Relaxed point defects in InGa2O4F (R-3m)

Each is one defect in a periodic cell, named by the atoms that it adds and removes. Nearby atoms may have rearranged, and its site needn't be the most stable one. Unless it was free, the lattice is the bulk crystal's, which may come from another functional.

Ga in place of one O atom (F9Ga19In9O35, charge +1), loosely relaxed in r2SCAN+rVV10:
72
Lattice="-4.9084 -8.5016 0 -9.8168 0 0 -3.2723 1.8892 -9.922" pbc="T T T"
In -9.8 1.874 -9.852
In -6.546 1.852 -9.888
In -4.937 -0.974 -9.847
In -9.831 -3.803 -9.683
O -11.524 0.918 -9.002
O -8.112 -4.866 -8.9
O -14.739 -4.727 -8.895
O -6.63 -1.895 -8.895
O -9.807 -1.839 -8.859
O -4.838 0.979 -8.928
O -11.496 -4.784 -8.79
O -13.094 -1.952 -8.837
O -8.155 0.924 -8.834
Ga -11.789 0.763 -7.139
O -14.855 -6.706 -6.995
Ga -14.729 -4.806 -6.971
Ga -8.035 -4.667 -7.044
O -9.742 -3.808 -6.985
O -6.436 -3.672 -6.978
Ga -4.617 0.854 -7.008
Ga -13.104 -2.013 -6.875
Ga -9.793 -1.906 -6.878
Ga -6.559 -1.834 -6.892
O -4.921 -1 -6.882
Ga -8.19 0.938 -6.903
O -11.31 -6.765 -6.809
Ga -11.392 -4.854 -6.843
O -13.08 -3.921 -6.763
O -11.455 -1.085 -6.849
O -8.186 -0.94 -6.836
Ga -7.359 -5.872 -5.156
F -13.267 -7.493 -4.983
F -5.236 -4.91 -4.978
F -3.411 -1.9 -4.955
F -9.157 -7.02 -4.857
F -11.314 -4.831 -4.942
F -6.607 -1.991 -4.934
F -9.732 -1.885 -4.935
F -11.411 0.92 -4.895
F -8.552 -4.361 -4.627
O -6.797 -5.714 -3.257
O -6.473 0.068 -3.247
Ga -13.06 -7.538 -3.091
O -13.156 -5.636 -3.113
O -4.942 -2.895 -3.054
O -11.482 -2.844 -3.148
Ga -9.852 -1.901 -3.051
Ga -9.775 -7.519 -2.978
Ga -4.99 -4.754 -3.021
Ga -11.516 -4.711 -3.023
Ga -3.302 -1.944 -3.032
Ga -6.525 -1.836 -3.046
O -3.287 -0.058 -3.031
O -9.827 0.001 -2.956
Ga -6.588 -7.643 -2.909
O -9.894 -5.646 -2.819
Ga -8.334 -4.601 -2.782
O -8.171 -2.728 -2.833
O -13.016 -7.554 -1.152
O -5.046 -4.834 -1.108
O -11.522 -4.694 -1.069
O -9.907 -1.986 -1.102
O -3.272 -1.915 -1.088
O -6.497 -1.822 -1.095
O -9.8 -7.6 -1.049
O -6.592 -7.474 -1.046
O -8.137 -4.769 -0.955
In -9.811 -0.034 -0.262
In -13.111 -5.672 -0.06
In -8.186 -2.845 -0.063
In -4.926 -2.847 -0.073
In -9.848 -5.696 -0.024

Ga in place of one O atom (F9Ga19In9O35, charge +3), loosely relaxed in r2SCAN+rVV10:
72
Lattice="-4.9084 -8.5016 0 -9.8168 0 0 -3.2723 1.8892 -9.922" pbc="T T T"
In -13.102 -3.765 -9.865
In -6.546 -3.735 -9.893
In -11.433 -0.945 -9.883
In -9.794 -3.747 -9.832
In -11.46 -6.572 -9.712
O -13.116 -1.868 -8.903
O -6.551 -1.836 -8.874
O -11.535 1.003 -8.921
O -4.785 0.966 -8.92
O -8.189 -4.831 -8.784
O -14.739 -4.7 -8.799
O -11.432 -4.647 -8.756
O -9.778 -1.867 -8.813
O -8.24 0.948 -8.829
Ga -11.461 0.894 -7.08
Ga -4.911 0.863 -7.077
O -11.416 -6.651 -6.978
Ga -8.181 -4.506 -6.962
Ga -13.094 -1.951 -7.033
Ga -9.796 -1.841 -6.854
Ga -6.56 -1.841 -6.881
O -11.456 -0.989 -6.946
O -4.907 -0.996 -6.899
Ga -8.209 0.955 -6.855
O -14.795 -6.63 -6.846
Ga -14.749 -4.721 -6.849
Ga -11.434 -4.718 -6.821
O -13.087 -3.779 -6.781
O -6.551 -3.701 -6.794
O -8.173 -0.917 -6.834
O -9.807 -3.706 -6.692
F -8.129 -5.699 -5.584
Ga -3.272 0.415 -5.205
F -4.926 -4.682 -4.95
F -3.268 -1.554 -4.999
F -13.085 -7.517 -4.941
F -11.445 -4.883 -4.949
F -6.46 -1.731 -4.943
F -9.889 -1.619 -4.935
F -5.097 0.92 -4.884
F -11.248 0.813 -4.825
O -8.176 -2.888 -3.251
O -3.289 0.169 -3.249
O -9.779 -5.604 -3.091
O -6.578 -5.598 -3.128
O -11.49 -2.792 -3.133
Ga -9.805 -1.891 -3.072
Ga -6.558 -1.866 -3.053
Ga -13.079 -7.487 -3.031
O -13.106 -5.614 -3.049
Ga -11.471 -4.683 -3.04
Ga -4.906 -4.667 -3.035
O -4.881 -2.773 -3.05
Ga -3.274 -1.847 -2.954
Ga -9.909 -7.456 -2.853
Ga -6.469 -7.443 -2.87
O -6.561 0.04 -2.947
Ga -8.178 -4.695 -2.849
O -9.792 0.04 -2.841
O -13.046 -7.462 -1.052
O -11.438 -4.726 -1.097
O -4.935 -4.729 -1.066
O -9.781 -1.971 -1.141
O -6.585 -1.894 -1.092
O -3.26 -1.744 -1.065
O -9.761 -7.529 -0.993
O -6.636 -7.496 -1.012
O -8.166 -4.722 -0.991
In -9.806 0.003 -0.255
In -11.463 -2.831 -0.087
In -11.459 -8.477 -0.016
In -4.915 -2.807 -0.034

Ga in place of one O atom (F9Ga19In9O35, charge +5), loosely relaxed in r2SCAN+rVV10:
72
Lattice="-4.9084 -8.5016 0 -9.8168 0 0 -3.2723 1.8892 -9.922" pbc="T T T"
In -14.75 -6.599 -9.779
In -9.827 -3.74 -9.807
In -11.452 -0.909 -9.779
In -11.462 -6.608 -9.717
In -13.114 -3.749 -9.611
O -8.123 -4.731 -8.974
O -6.573 -1.924 -8.971
O -14.837 -4.671 -8.782
O -9.759 -1.875 -8.798
O -13.135 -1.815 -8.798
O -8.208 0.883 -8.821
O -11.571 1.024 -8.778
O -4.787 0.986 -8.84
O -11.397 -4.699 -8.706
Ga -8.149 -4.426 -7.207
Ga -5.17 0.762 -7.074
Ga -11.253 0.826 -6.971
O -14.7 -6.6 -6.878
O -11.514 -6.634 -6.879
Ga -14.738 -4.704 -6.854
Ga -13.107 -1.895 -6.853
Ga -6.579 -1.91 -6.882
O -11.442 -0.992 -6.929
O -4.967 -1.032 -6.917
Ga -11.445 -4.722 -6.797
O -13.093 -3.775 -6.803
Ga -9.793 -1.891 -6.83
O -8.167 -0.959 -6.82
Ga -8.203 0.909 -6.836
O -9.752 -3.781 -6.662
O -6.569 -3.757 -6.675
F -8.032 -6.196 -6.489
F -4.716 0.95 -5.264
F -1.763 0.871 -5.091
F -3.281 -1.708 -4.951
F -13.179 -7.497 -4.924
F -11.426 -4.864 -4.915
F -14.736 -4.831 -4.926
F -6.496 -1.791 -4.932
F -9.893 -1.686 -4.931
Ga -8.196 -6.657 -4.535
O -6.859 -5.752 -3.375
O -9.553 -5.761 -3.348
O -8.186 -2.867 -3.191
O -3.306 0.26 -3.181
Ga -11.45 -4.668 -3.056
Ga -4.863 -4.643 -3.089
O -11.465 -2.802 -3.093
Ga -3.269 -1.829 -3.067
O -6.489 0.074 -3.102
Ga -13.055 -7.509 -3.049
O -13.07 -5.618 -2.956
O -4.89 -2.776 -3.044
Ga -9.816 -1.881 -3.049
Ga -6.546 -1.847 -3.049
O -9.819 0.05 -2.964
Ga -6.478 -7.558 -2.743
Ga -8.197 -4.6 -2.652
Ga -9.897 -7.539 -2.619
O -11.263 -4.772 -1.16
O -5.074 -4.765 -1.205
O -13.012 -7.574 -1.092
O -9.778 -1.921 -1.097
O -6.616 -1.848 -1.071
O -3.238 -1.743 -1.119
O -6.611 -7.508 -0.937
O -8.222 -4.726 -0.869
O -9.801 -7.48 -0.829
In -13.057 -5.63 -0.233
In -9.781 -0.004 -0.164
In -11.446 -2.842 -0.09
In -4.924 -2.814 -0.107

Ga in place of one O atom (F9Ga19In9O35, charge -1), loosely relaxed in r2SCAN+rVV10:
72
Lattice="-4.9084 -8.5016 0 -9.8168 0 0 -3.2723 1.8892 -9.922" pbc="T T T"
In -8.147 -0.935 -9.896
In -13.097 -3.801 -9.761
In -11.431 -6.629 -9.743
O -11.355 0.947 -9.085
O -8.207 -4.643 -9.039
O -14.765 -4.813 -8.908
O -11.365 -4.684 -8.85
O -9.791 -1.94 -8.933
O -13.093 -1.847 -8.856
O -6.485 -1.848 -8.893
O -8.241 0.958 -8.909
O -4.818 0.934 -8.773
Ga -8.171 -4.613 -7.163
Ga -11.366 0.93 -7.208
O -13.106 -3.797 -6.967
O -6.493 -3.694 -6.966
O -11.382 -0.973 -6.961
O -8.163 -0.942 -6.974
O -14.639 -6.634 -6.858
O -11.504 -6.623 -6.948
Ga -14.752 -4.761 -6.927
Ga -11.407 -4.715 -6.903
Ga -13.057 -1.869 -6.902
Ga -9.794 -1.883 -6.944
Ga -6.531 -1.871 -6.898
Ga -8.174 0.933 -6.904
O -9.814 -3.704 -6.821
O -4.918 -1.025 -6.8
Ga -4.971 0.869 -6.682
Ga -8.046 -6.521 -5.977
F -4.992 -4.762 -4.972
F -11.505 -4.702 -4.995
F -12.92 -1.942 -4.993
F -9.768 -1.804 -4.964
F -6.737 -1.868 -4.947
F -8.168 0.801 -4.942
F -5.543 0.593 -4.764
F -6.612 -7.178 -4.731
F -7.817 -4.832 -4.725
O -9.814 -5.715 -3.188
O -4.89 -2.808 -3.187
O -3.317 0.001 -3.165
Ga -13.144 -7.561 -3.058
O -13.073 -5.673 -3.127
Ga -11.433 -4.745 -3.057
Ga -4.88 -4.701 -3.062
Ga -9.831 -1.888 -3.069
Ga -6.566 -1.94 -3.062
O -9.877 0.004 -3.055
Ga -9.871 -7.595 -2.997
O -11.451 -2.854 -3.048
O -8.223 -2.86 -3.017
Ga -3.264 -1.882 -3.049
Ga -6.592 -7.566 -2.911
Ga -8.204 -4.744 -2.926
O -6.635 -0.06 -2.751
O -6.497 -5.648 -2.698
O -13.177 -7.483 -1.121
O -9.724 -7.512 -1.072
O -11.38 -4.745 -1.103
O -4.779 -4.624 -1.128
O -6.495 -2.036 -1.131
O -9.818 -1.88 -1.109
O -3.251 -1.834 -1.091
O -6.612 -7.655 -1.027
O -8.301 -4.749 -1.041
In -6.525 -0.012 -0.289
In -6.525 -5.635 -0.221
In -13.04 -5.629 -0.051
In -8.17 -2.867 -0.051
In -11.428 -2.807 -0.049
In -9.818 -0.004 -0.038

Ga in place of one O atom (F9Ga19In9O35, charge -3), loosely relaxed in r2SCAN+rVV10:
72
Lattice="-4.9084 -8.5016 0 -9.8168 0 0 -3.2723 1.8892 -9.922" pbc="T T T"
In -6.526 -3.751 -9.887
In -4.92 -0.935 -9.875
In -9.821 1.871 -9.905
In -11.463 -6.612 -9.846
In -11.443 -0.928 -9.732
O -8.188 -4.77 -9.023
O -14.683 -4.709 -8.869
O -11.473 -4.685 -8.88
O -9.737 -1.898 -8.858
O -6.588 -1.852 -8.864
O -8.199 0.877 -8.867
O -4.844 0.993 -8.906
O -13.122 -1.933 -8.838
O -11.518 1.033 -8.835
Ga -8.167 -4.824 -7.128
O -11.546 -6.595 -6.995
O -6.534 -3.735 -6.966
O -11.412 -0.977 -6.965
Ga -4.93 0.992 -6.958
O -14.627 -6.582 -6.897
Ga -14.718 -4.7 -6.922
Ga -11.43 -4.708 -6.916
O -9.809 -3.75 -6.949
Ga -9.802 -1.909 -6.876
Ga -6.562 -1.892 -6.876
Ga -13.098 -1.849 -6.891
O -4.964 -0.963 -6.916
Ga -8.179 0.911 -6.883
O -13.073 -3.763 -6.845
O -8.183 -0.961 -6.816
Ga -11.4 1.002 -6.817
Ga -8.234 -6.593 -5.603
F -11.369 -4.692 -4.983
F -4.956 -4.654 -4.995
F -3.298 -1.904 -4.983
F -9.793 -1.91 -4.921
F -6.489 -1.916 -4.926
F -8.193 0.811 -4.924
F -8.444 -4.636 -4.761
F -10.772 0.568 -4.795
F -10.548 -7.26 -4.666
O -13.07 -5.683 -3.154
O -3.315 -0.015 -3.168
Ga -6.558 -7.575 -3.095
O -6.533 -5.667 -3.117
Ga -11.445 -4.725 -3.052
Ga -4.888 -4.747 -3.066
O -11.453 -2.832 -3.081
Ga -13.045 -7.582 -3.03
Ga -9.855 -7.564 -2.984
O -4.883 -2.854 -3.016
O -8.159 -2.827 -3.032
Ga -9.792 -1.925 -3.002
Ga -6.535 -1.939 -2.987
Ga -3.264 -1.889 -3.038
Ga -8.17 -4.709 -2.918
O -6.568 -0.1 -2.875
O -9.824 -5.642 -2.805
O -9.749 -0.053 -2.727
O -13 -7.469 -1.074
O -6.647 -7.537 -1.134
O -4.888 -4.755 -1.119
O -11.512 -4.676 -1.073
O -3.244 -1.85 -1.086
O -9.8 -7.605 -1.043
O -8.138 -4.662 -1.011
O -9.798 -2.022 -1.039
O -6.58 -1.941 -1.024
In -9.808 -0.012 -0.266
In -9.829 -5.655 -0.1
In -4.898 -2.846 -0.087
In -6.545 -5.661 -0.019

Ga in place of one O atom (F9Ga19In9O35, charge +2, atomic moments summing to 0.7 μB), loosely relaxed in r2SCAN+rVV10:
72
Lattice="-4.9084 -8.5016 0 -9.8168 0 0 -3.2723 1.8892 -9.922" pbc="T T T"
In -9.797 1.876 -9.905
In -4.933 -0.957 -9.824
In -6.556 1.854 -9.849
In -9.841 -3.801 -9.687
O -11.509 0.933 -8.997
O -8.109 -4.849 -8.923
O -14.745 -4.722 -8.913
O -6.607 -1.906 -8.878
O -11.524 -4.777 -8.774
O -13.095 -1.932 -8.811
O -9.818 -1.839 -8.849
O -8.181 0.914 -8.828
O -4.822 1.018 -8.796
Ga -8.076 -4.717 -7.068
Ga -11.593 0.825 -7.133
O -14.818 -6.663 -6.975
Ga -14.713 -4.755 -7.027
O -9.753 -3.833 -7.013
O -6.478 -3.721 -6.933
Ga -13.098 -1.948 -6.851
Ga -9.798 -1.917 -6.865
Ga -6.573 -1.872 -6.888
O -4.942 -0.979 -6.853
Ga -8.23 0.913 -6.884
Ga -4.896 0.872 -6.894
Ga -11.444 -4.797 -6.834
O -11.442 -1.03 -6.838
O -8.19 -0.958 -6.83
O -11.455 -6.71 -6.748
O -13.108 -3.86 -6.743
Ga -7.074 -5.851 -5.19
F -9.214 -7.121 -5.147
F -5.253 -4.938 -4.996
F -11.281 -4.727 -4.953
F -8.454 0.944 -4.962
F -6.603 -2.028 -4.944
F -9.761 -1.947 -4.935
F -3.389 -1.868 -4.946
F -11.353 0.87 -4.861
F -8.337 -4.419 -4.751
O -6.488 0.051 -3.275
O -6.737 -5.733 -3.239
Ga -13.074 -7.545 -3.092
O -13.143 -5.636 -3.142
O -4.936 -2.893 -3.053
O -11.497 -2.836 -3.12
Ga -6.543 -1.861 -3.059
O -3.318 -0.028 -3.069
O -9.863 -5.679 -2.97
Ga -11.5 -4.708 -3.034
Ga -4.963 -4.749 -2.978
Ga -9.868 -1.914 -3.034
Ga -3.307 -1.928 -3.024
Ga -6.597 -7.66 -2.874
Ga -9.807 -7.544 -2.945
O -8.199 -2.775 -2.871
O -9.837 -0.019 -2.893
Ga -8.316 -4.639 -2.826
O -13.008 -7.543 -1.162
O -5.029 -4.818 -1.085
O -11.476 -4.697 -1.087
O -9.909 -1.977 -1.066
O -3.259 -1.886 -1.061
O -6.512 -1.84 -1.112
O -9.802 -7.581 -1.041
O -6.619 -7.5 -1.012
O -8.15 -4.784 -0.982
In -9.808 -0.023 -0.246
In -13.096 -5.659 -0.087
In -8.19 -2.852 -0.064
In -4.923 -2.843 -0.057
In -9.844 -5.679 -0.005

Ga in place of one O atom (F9Ga19In9O35, charge +4, atomic moments summing to 0.7 μB), loosely relaxed in r2SCAN+rVV10:
72
Lattice="-4.9084 -8.5016 0 -9.8168 0 0 -3.2723 1.8892 -9.922" pbc="T T T"
In -9.835 -3.7 -9.912
In -11.463 -6.559 -9.763
In -13.099 -3.782 -9.777
In -8.198 -0.917 -9.721
O -13.091 -1.801 -8.96
O -8.177 -4.68 -8.932
O -11.514 1.013 -8.884
O -4.82 0.979 -8.874
O -14.808 -4.707 -8.796
O -11.373 -4.66 -8.76
O -8.228 1.013 -8.777
O -9.926 -1.832 -8.723
O -6.433 -1.841 -8.746
Ga -13.075 -1.983 -7.157
Ga -8.168 -4.468 -7.124
Ga -11.321 0.977 -7.071
Ga -5.025 0.981 -7.052
O -13.092 -3.787 -6.956
O -8.184 -0.925 -6.852
O -11.466 -6.574 -6.837
F -8.165 -6.41 -6.834
Ga -14.755 -4.7 -6.836
Ga -11.421 -4.683 -6.81
Ga -9.837 -1.835 -6.798
Ga -6.521 -1.84 -6.802
Ga -8.189 0.966 -6.813
O -14.721 -6.586 -6.744
O -11.647 -0.836 -6.668
O -9.762 -3.737 -6.634
O -6.58 -3.737 -6.635
O -4.679 -0.842 -6.62
Ga -3.321 -0.262 -5.109
F -6.827 -7.461 -5.004
F -9.594 -7.421 -5.041
F -13.012 -7.531 -4.917
F -14.595 -4.679 -4.938
F -11.586 -4.666 -4.929
F -13.016 -2.082 -4.872
F -9.977 -1.692 -4.926
F -6.467 -1.648 -4.924
O -9.753 -5.599 -3.194
O -6.598 -5.581 -3.153
O -8.177 -2.823 -3.195
O -3.307 -0.056 -3.204
O -9.848 0.099 -3.058
Ga -13.081 -7.486 -3.031
O -13.101 -5.606 -2.952
Ga -11.443 -4.699 -3.029
Ga -4.92 -4.667 -3.029
O -4.932 -2.793 -3.046
Ga -9.816 -1.83 -3.045
Ga -6.541 -1.828 -3.001
O -6.499 0.089 -3.01
Ga -9.849 -7.441 -2.865
Ga -6.521 -7.448 -2.93
O -11.449 -2.81 -2.937
Ga -8.188 -4.648 -2.846
Ga -3.295 -1.993 -2.782
O -13.071 -7.522 -1.085
O -6.643 -7.504 -1.064
O -11.374 -4.745 -1.074
O -6.523 -1.854 -1.051
O -9.783 -1.832 -1.123
O -9.742 -7.492 -1.004
O -8.211 -4.693 -0.997
O -4.944 -4.624 -1.024
O -3.319 -1.818 -0.937
In -14.732 -8.439 -0.156
In -13.065 -5.6 -0.095
In -11.438 -2.813 -0.124
In -8.164 -2.763 -0.06
In -11.451 -8.452 -0.025

Ga in place of one O atom (F9Ga19In9O35, charge -2, atomic moments summing to 0.7 μB), loosely relaxed in r2SCAN+rVV10:
72
Lattice="-4.9084 -8.5016 0 -9.8168 0 0 -3.2723 1.8892 -9.922" pbc="T T T"
In -4.926 -0.922 -9.917
In -9.836 1.871 -9.877
In -11.461 -6.609 -9.804
In -11.452 -0.928 -9.743
O -8.177 -4.681 -9.076
O -14.733 -4.695 -8.856
O -9.752 -1.898 -8.862
O -6.581 -1.841 -8.885
O -8.208 0.888 -8.863
O -4.868 0.953 -8.888
O -11.442 -4.67 -8.847
O -13.134 -1.913 -8.819
O -11.506 1.007 -8.811
Ga -8.157 -4.626 -7.217
O -11.56 -6.589 -6.98
O -14.623 -6.581 -6.907
Ga -14.745 -4.699 -6.916
Ga -11.422 -4.701 -6.896
O -9.814 -3.703 -6.881
O -6.522 -3.675 -6.921
Ga -13.103 -1.875 -6.89
Ga -9.801 -1.877 -6.878
Ga -6.57 -1.851 -6.885
O -11.417 -0.985 -6.93
O -4.961 -0.979 -6.857
O -8.19 -0.931 -6.856
Ga -8.185 0.929 -6.877
Ga -5.02 0.923 -6.912
O -13.085 -3.782 -6.823
Ga -11.319 0.927 -6.746
Ga -8.199 -6.477 -6.014
F -11.344 -4.747 -4.968
F -5.006 -4.732 -4.987
F -13.06 -1.875 -4.984
F -6.616 -1.871 -4.934
F -9.751 -1.839 -4.918
F -8.17 0.846 -4.919
F -10.834 0.632 -4.784
F -10.313 -7.417 -4.746
F -8.369 -5.042 -4.721
O -3.282 0.063 -3.208
O -13.08 -5.673 -3.114
Ga -4.902 -4.724 -3.073
O -8.174 -2.918 -3.088
O -11.46 -2.822 -3.081
O -4.898 -2.821 -3.088
Ga -3.272 -1.841 -3.056
Ga -13.048 -7.575 -3.016
Ga -6.491 -7.608 -3.002
O -6.529 -5.711 -3.026
Ga -11.452 -4.716 -3.042
Ga -9.786 -1.946 -3.006
Ga -6.57 -1.943 -3.006
Ga -9.865 -7.586 -2.941
Ga -8.187 -4.776 -2.868
O -6.57 -0.087 -2.904
O -9.857 -5.685 -2.817
O -9.736 -0.066 -2.754
O -6.624 -7.574 -1.076
O -13.01 -7.492 -1.065
O -11.471 -4.666 -1.077
O -4.902 -4.69 -1.146
O -3.268 -1.82 -1.117
O -9.8 -7.606 -1.008
O -8.188 -4.681 -0.987
O -9.782 -2.004 -1.046
O -6.604 -1.936 -1.046
In -9.798 -0.02 -0.175
In -13.066 -5.609 -0.058
In -6.553 -5.642 -0.068
In -4.909 -2.82 -0.083
In -9.84 -5.668 -0.021

In in place of one F atom (F8Ga18In10O36, charge +2), loosely relaxed in r2SCAN+rVV10:
72
Lattice="-4.9084 -8.5016 0 -9.8168 0 0 -3.2723 1.8892 -9.922" pbc="T T T"
In -8.187 -6.617 -9.85
In -8.179 -0.943 -9.864
In -6.565 -3.778 -9.804
In -4.896 -0.908 -9.795
O -11.399 -4.753 -9.066
O -14.698 -4.74 -8.876
O -8.143 0.989 -8.916
O -8.227 -4.706 -8.827
O -13.054 -1.91 -8.814
O -9.828 -1.921 -8.831
O -6.547 -1.878 -8.787
O -11.43 0.938 -8.835
O -4.972 0.999 -8.843
Ga -11.337 -4.683 -7.276
Ga -14.748 -4.741 -6.984
Ga -8.199 0.922 -7.027
O -14.713 -6.619 -6.866
O -11.482 -6.56 -6.872
O -8.191 -6.615 -6.898
Ga -8.171 -4.73 -6.874
O -13.036 -3.843 -6.91
O -6.523 -3.788 -6.853
Ga -13.067 -1.887 -6.875
Ga -9.818 -1.878 -6.87
O -8.181 -0.918 -6.859
O -4.885 -0.933 -6.871
Ga -11.457 0.941 -6.887
Ga -4.907 0.948 -6.9
O -9.814 -3.786 -6.806
Ga -6.533 -1.878 -6.847
O -11.446 -0.937 -6.806
F -9.882 -7.512 -4.973
F -6.603 -7.463 -4.963
F -13.04 -7.367 -4.954
In -12.309 -5.276 -4.978
F -14.531 -4.792 -4.965
F -8.11 -4.751 -4.96
F -13.095 -2.005 -4.968
F -9.756 -1.921 -4.957
F -6.547 -1.869 -4.96
Ga -6.526 -7.559 -3.073
Ga -9.823 -7.55 -3.057
O -9.8 -5.638 -3.061
Ga -8.156 -4.697 -3.055
O -11.418 -2.803 -3.059
O -4.909 -2.839 -3.085
O -9.798 0.001 -3.128
O -6.562 0.006 -3.054
O -6.518 -5.648 -3.015
O -8.163 -2.82 -3.048
Ga -9.784 -1.871 -3.02
Ga -6.537 -1.886 -3.029
Ga -3.267 -1.9 -3.033
O -3.277 -0.011 -3.048
Ga -13.106 -7.604 -2.905
O -13.101 -5.679 -2.941
Ga -4.934 -4.691 -2.937
Ga -11.344 -4.63 -2.73
O -6.482 -7.574 -1.134
O -9.846 -7.529 -1.122
O -8.191 -4.695 -1.099
O -3.259 -1.966 -1.087
O -6.52 -1.902 -1.071
O -13.112 -7.547 -1.008
O -4.851 -4.686 -1.032
O -9.822 -1.881 -1.044
O -11.465 -4.688 -0.924
In -3.262 -0.03 -0.221
In -6.511 -5.647 -0.145
In -9.801 -5.658 -0.02
In -8.17 -2.831 -0.002
In -6.543 -0.01 -0.042

In in place of one F atom (F8Ga18In10O36, charge +4), relaxed in r2SCAN+rVV10:
72
Lattice="-4.9084 -8.5016 0 -9.8168 0 0 -3.2723 1.8892 -9.922" pbc="T T T"
In -8.207 -6.623 -9.851
In -11.462 -0.962 -9.869
In -6.59 -3.788 -9.658
In -4.908 -0.905 -9.656
O -11.41 -4.77 -9.148
O -8.129 0.99 -8.976
O -14.651 -4.772 -8.865
O -8.306 -4.719 -8.805
O -9.824 -1.976 -8.84
O -6.608 -1.846 -8.77
O -11.425 0.97 -8.828
O -5.042 1.057 -8.785
O -13.042 -2.018 -8.729
Ga -11.27 -4.657 -7.398
Ga -8.208 0.885 -7.136
Ga -14.777 -4.753 -7.019
O -8.186 -6.625 -6.856
Ga -8.19 -4.741 -6.86
O -6.531 -3.788 -6.944
Ga -9.822 -1.886 -6.861
O -4.889 -0.927 -6.933
Ga -11.449 0.947 -6.869
Ga -4.897 0.956 -6.871
O -14.658 -6.615 -6.798
Ga -13.056 -1.861 -6.826
Ga -6.544 -1.866 -6.835
O -11.443 -0.926 -6.825
O -8.189 -0.917 -6.83
O -11.545 -6.424 -6.71
O -12.923 -3.993 -6.678
O -9.852 -3.813 -6.668
In -12.655 -5.472 -5.131
F -6.552 -7.461 -4.954
F -7.987 -4.76 -4.967
F -3.38 -1.994 -4.969
F -6.471 -1.924 -4.967
F -9.817 -1.841 -4.956
F -5.059 0.919 -4.986
F -13.066 -7.506 -4.888
F -14.679 -4.774 -4.937
O -9.928 -5.604 -3.238
O -11.458 -2.913 -3.221
Ga -9.846 -7.557 -3.086
Ga -6.533 -7.573 -3.076
O -12.954 -5.581 -3.113
Ga -8.208 -4.697 -3.087
O -8.207 -2.823 -3.087
O -9.809 -0.027 -3.063
O -3.29 -0.017 -3.057
O -6.543 -5.654 -2.951
O -4.926 -2.838 -3.033
Ga -9.831 -1.905 -3.02
Ga -6.574 -1.913 -3.039
Ga -3.276 -1.917 -3.033
O -6.57 -0.031 -3.018
Ga -13.104 -7.657 -2.877
Ga -4.965 -4.676 -2.919
Ga -11.352 -4.622 -2.589
O -9.863 -7.505 -1.169
O -6.477 -7.603 -1.141
O -4.783 -4.752 -1.054
O -8.259 -4.689 -1.143
O -3.208 -2.002 -1.101
O -6.566 -1.938 -1.065
O -13.126 -7.467 -1.01
O -9.882 -1.936 -1.004
O -11.512 -4.683 -0.816
In -3.269 -0.049 -0.308
In -6.523 -5.651 -0.248
In -9.815 -5.673 -0.051
In -6.56 -0.017 -0.109
In -4.916 -2.855 -0.021

In in place of one F atom (F8Ga18In10O36, charge +3, atomic moments summing to 0.8 μB), loosely relaxed in r2SCAN+rVV10:
72
Lattice="-4.9084 -8.5016 0 -9.8168 0 0 -3.2723 1.8892 -9.922" pbc="T T T"
In -8.19 -6.617 -9.865
In -11.446 -0.947 -9.921
In -8.177 -0.944 -9.887
In -6.568 -3.782 -9.725
In -4.893 -0.901 -9.712
O -11.392 -4.759 -9.142
O -14.66 -4.738 -8.854
O -8.117 0.996 -8.918
O -8.248 -4.714 -8.823
O -13.037 -1.962 -8.775
O -9.819 -1.935 -8.846
O -6.57 -1.865 -8.768
O -11.439 0.946 -8.846
O -4.994 1.034 -8.821
Ga -11.293 -4.678 -7.381
Ga -14.747 -4.753 -6.98
Ga -8.207 0.912 -7.048
O -14.71 -6.626 -6.871
O -8.185 -6.616 -6.878
Ga -8.172 -4.733 -6.874
O -6.516 -3.794 -6.863
Ga -13.05 -1.885 -6.856
Ga -9.815 -1.878 -6.873
O -4.878 -0.929 -6.898
Ga -11.457 0.94 -6.891
Ga -4.898 0.955 -6.889
O -11.497 -6.479 -6.795
O -12.948 -3.922 -6.794
O -9.828 -3.797 -6.78
Ga -6.53 -1.874 -6.834
O -11.437 -0.933 -6.817
O -8.18 -0.915 -6.834
F -9.9 -7.527 -4.977
F -6.576 -7.467 -4.962
In -12.379 -5.322 -5.033
F -14.54 -4.797 -4.96
F -8.121 -4.749 -4.96
F -13.12 -1.984 -4.97
F -9.791 -1.912 -4.958
F -6.492 -1.882 -4.962
F -13.056 -7.363 -4.946
Ga -6.52 -7.557 -3.084
Ga -9.836 -7.548 -3.065
O -9.872 -5.614 -3.12
Ga -8.181 -4.689 -3.068
O -11.438 -2.85 -3.122
O -8.17 -2.812 -3.058
O -4.908 -2.831 -3.066
O -9.787 -0.003 -3.1
O -6.57 0.001 -3.059
O -13.026 -5.625 -3.004
O -6.521 -5.638 -3.011
Ga -9.799 -1.883 -3.024
Ga -6.543 -1.886 -3.032
Ga -3.268 -1.895 -3.03
O -3.28 -0.004 -3.048
Ga -13.098 -7.608 -2.88
Ga -4.942 -4.675 -2.936
Ga -11.36 -4.618 -2.64
O -6.471 -7.577 -1.149
O -9.859 -7.523 -1.141
O -8.212 -4.691 -1.127
O -3.234 -1.983 -1.088
O -6.523 -1.898 -1.066
O -13.101 -7.502 -1.003
O -4.807 -4.706 -1.048
O -9.851 -1.907 -1.034
O -11.483 -4.676 -0.855
In -3.26 -0.04 -0.283
In -6.5 -5.638 -0.206
In -9.802 -5.662 -0.043
In -6.541 -0.009 -0.038
